Relaxed structures: P4/nmm BaZrN2(001) on Im-3 IrP3(100)

4 cells of BaZrN2(001) on 1 of IrP3(100), with [010] along [001]; the film is strained by −3.7% and −3.7% in the plane and +4.7% along its normal. The learned potential PET-MAD placed the film on the substrate, for up to three pairs of terminations. DFT then relaxed up to 6 Å on each side of the interface, with the rest of the substrate held and the rest of the film rigid, and the same atoms of each slab alone.

The strained slab of P4/nmm BaZrN2(001) alone (24 Ba, 48 N and 24 Zr atoms), relaxed in r2SCAN+rVV10:
96
Lattice="8.0195 0 0 0 8.0195 0 0 0 38.4" pbc="T T F"
Ba 2.001 2 7.279
Ba 6.01 1.999 7.279
Ba 1.996 6.009 7.28
Ba 6.006 6.008 7.28
N 3.997 4.004 7.649
N 8.007 4.004 7.649
N 3.997 8.014 7.649
N 8.007 8.014 7.649
Zr 3.999 4.005 9.654
Zr 8.009 4.005 9.654
Zr 3.999 8.014 9.654
Zr 8.009 8.014 9.654
N 3.999 2 10.454
N 8.009 2 10.454
N 1.994 4.005 10.454
N 6.004 4.005 10.454
N 3.999 6.01 10.454
N 8.009 6.01 10.454
N 1.994 8.014 10.454
N 6.004 8.014 10.454
Zr 1.994 2 11.247
Zr 6.004 2 11.247
Zr 1.994 6.01 11.247
Zr 6.004 6.01 11.247
N 1.994 2 13.262
N 6.003 2 13.262
N 1.994 6.01 13.262
N 6.003 6.01 13.262
Ba 3.999 4.005 13.534
Ba 8.009 4.005 13.534
Ba 3.999 8.015 13.534
Ba 8.009 8.015 13.534
Ba 1.995 2 16.12
Ba 6.005 2 16.12
Ba 1.995 6.01 16.12
Ba 6.005 6.01 16.12
N 4 4.005 16.392
N 8.009 4.005 16.392
N 4 8.014 16.392
N 8.009 8.014 16.392
Zr 3.999 4.005 18.406
Zr 8.009 4.005 18.406
Zr 3.999 8.014 18.406
Zr 8.009 8.014 18.406
N 3.999 1.999 19.204
N 8.009 1.999 19.204
N 1.994 4.004 19.2
N 6.004 4.004 19.2
N 3.999 6.009 19.204
N 8.009 6.009 19.204
N 1.994 8.014 19.2
N 6.004 8.014 19.2
Zr 1.994 1.999 20
Zr 6.004 1.999 20
Zr 1.994 6.009 20
Zr 6.004 6.009 20
N 1.994 2 22.014
N 6.003 2 22.014
N 1.994 6.01 22.014
N 6.003 6.01 22.014
Ba 3.999 4.005 22.286
Ba 8.009 4.005 22.286
Ba 3.999 8.015 22.286
Ba 8.009 8.015 22.286
Ba 1.995 2 24.872
Ba 6.005 2 24.872
Ba 1.995 6.01 24.872
Ba 6.005 6.01 24.872
N 4 4.005 25.144
N 8.009 4.005 25.144
N 4 8.014 25.144
N 8.009 8.014 25.144
Zr 4.001 4.005 27.159
Zr 8.01 4.005 27.159
Zr 4.001 8.014 27.159
Zr 8.01 8.014 27.159
N 3.999 1.997 27.939
N 8.009 1.997 27.939
N 1.996 4.002 27.938
N 6.006 4.002 27.938
N 3.999 6.007 27.939
N 8.009 6.007 27.939
N 1.996 8.011 27.938
N 6.006 8.011 27.938
Zr 1.993 1.997 28.747
Zr 6.003 1.997 28.747
Zr 1.993 6.007 28.747
Zr 6.003 6.007 28.747
N 1.989 1.993 30.747
N 5.999 1.993 30.747
N 1.989 6.003 30.747
N 5.999 6.003 30.747
Ba 4.004 4.003 31.233
Ba 8.014 4.003 31.233
Ba 4.004 8.012 31.233
Ba 8.014 8.012 31.233
